Relaxed crystal structures

NF3 (Pnma), relaxed in rev-vdW-DF2:
{"group": "Pnma", "cell": {"a": 6.6, "b": 7.649, "c": 4.749}, "sites": [["N", "4c", 0.0646, 0.25, 0.01], ["F", "4c", 0.1007, 0.25, 0.7186], ["F", "8d", 0.1828, 0.108, 0.0985]]}

LiNO3 (R-3c), relaxed in rev-vdW-DF2:
{"group": "R-3c", "cell": {"a": 4.704, "c": 14.999}, "sites": [["Li", "6b", 0, 0, 0], ["N", "6a", 0, 0, 0.25], ["O", "18e", 0.2683, 0, 0.25]]}

NH4F (P63mc), relaxed in rev-vdW-DF2:
{"group": "P6_3mc", "cell": {"a": 4.453, "c": 7.201}, "sites": [["F", "2b", "1/3", "2/3", 0], ["N", "2b", "1/3", "2/3", 0.3774], ["H", "2b", "1/3", "2/3", 0.2312], ["H", "6c", 0.4621, 0.5379, 0.4258]]}

(NH4)2SiF6 (Fm-3m), relaxed in rev-vdW-DF2:
{"group": "Fm-3m", "cell": {"a": 8.662}, "sites": [["Si", "4a", 0, 0, 0], ["F", "24e", 0.1978, 0, 0], ["N", "8c", 0.25, 0.25, 0.25], ["H", "32f", 0.1813, 0.1813, 0.1813]]}

(NH4)2SiF6 (Fm-3m), relaxed in rev-vdW-DF2:
{"group": "Fm-3m", "cell": {"a": 8.186}, "sites": [["Si", "4a", 0, 0, 0], ["F", "24e", 0.2102, 0, 0], ["N", "8c", 0.25, 0.25, 0.25], ["H", "32f", 0.3227, 0.3227, 0.3227]]}

(NH4)2SiF6 (I4/m), relaxed in rev-vdW-DF2:
{"group": "I4/m", "cell": {"a": 5.952, "c": 8.072}, "sites": [["N", "4d", 0, 0.5, 0.25], ["H", "16i", 0.0799, 0.3834, 0.3245], ["Si", "2a", 0, 0, 0], ["F", "4e", 0, 0, 0.2103], ["F", "8h", 0.196, 0.7855, 0]]}

NH4Cl (P-43m), relaxed in rev-vdW-DF2:
{"group": "P-43m", "cell": {"a": 3.82}, "sites": [["N", "1a", 0, 0, 0], ["Cl", "1b", 0.5, 0.5, 0.5], ["H", "4e", 0.1579, 0.1579, 0.1579]]}

NH4MgF3 (P-4m2), relaxed in rev-vdW-DF2:
{"group": "P-4m2", "cell": {"a": 4.149, "c": 3.972}, "sites": [["N", "1a", 0, 0, 0], ["Mg", "1c", 0.5, 0.5, 0.5], ["F", "1b", 0.5, 0.5, 0], ["F", "2g", 0, 0.5, 0.5206], ["H", "4j", 0.2029, 0, 0.1517]]}

NH4Cl (P4/nmm), relaxed in rev-vdW-DF2:
{"group": "P4/nmm", "origin": 1, "cell": {"a": 5.46, "c": 3.894}, "sites": [["N", "2a", 0, 0, 0], ["Cl", "2c", 0, 0.5, 0.4575], ["H", "8i", 0, 0.1567, 0.1544]]}

NH4Cl (R3m), relaxed in rev-vdW-DF2:
{"group": "R3m", "cell": {"a": 4.777, "c": 10.594}, "sites": [["N", "3a", 0, 0, 0], ["Cl", "3a", 0, 0, 0.5161], ["H", "3a", 0, 0, 0.0969], ["H", "9b", 0.8813, 0.1187, 0.9657]]}
